Relaxed surfaces of ScTi3N3 (Pm-3m)

Miller indices refer to the conventional cell with roughly a = 4.3 Å. A slab's termination, or an adsorbate's site, needn't be the most stable one. Unless it was free, the lattice is the bulk crystal's, which may come from another functional.

A (100) slab (9 N, 3 Sc and 9 Ti atoms), relaxed in r2SCAN with the first 7 atoms held:
21
Lattice="4.2926 0 0 0 4.2926 0 0 0 25.6315" pbc="T T F"
Sc 0 0 11.743
N 2.146 0 11.743
N 0 2.146 11.743
Ti 2.146 2.146 11.743
N 0 0 13.889
Ti 2.146 0 13.889
Ti 0 2.146 13.889
Sc 0 0 7.437
N 2.146 0 7.467
N 0 2.146 7.467
Ti 2.146 2.146 7.629
N 0 0 9.563
Ti 2.146 0 9.62
Ti 0 2.146 9.62
Sc 0 0 16.005
N 2.146 0 15.996
N 0 2.146 15.996
Ti 2.146 2.146 16.032
Ti 2.146 0 18.008
Ti 0 2.146 18.008
N 0 0 18.287
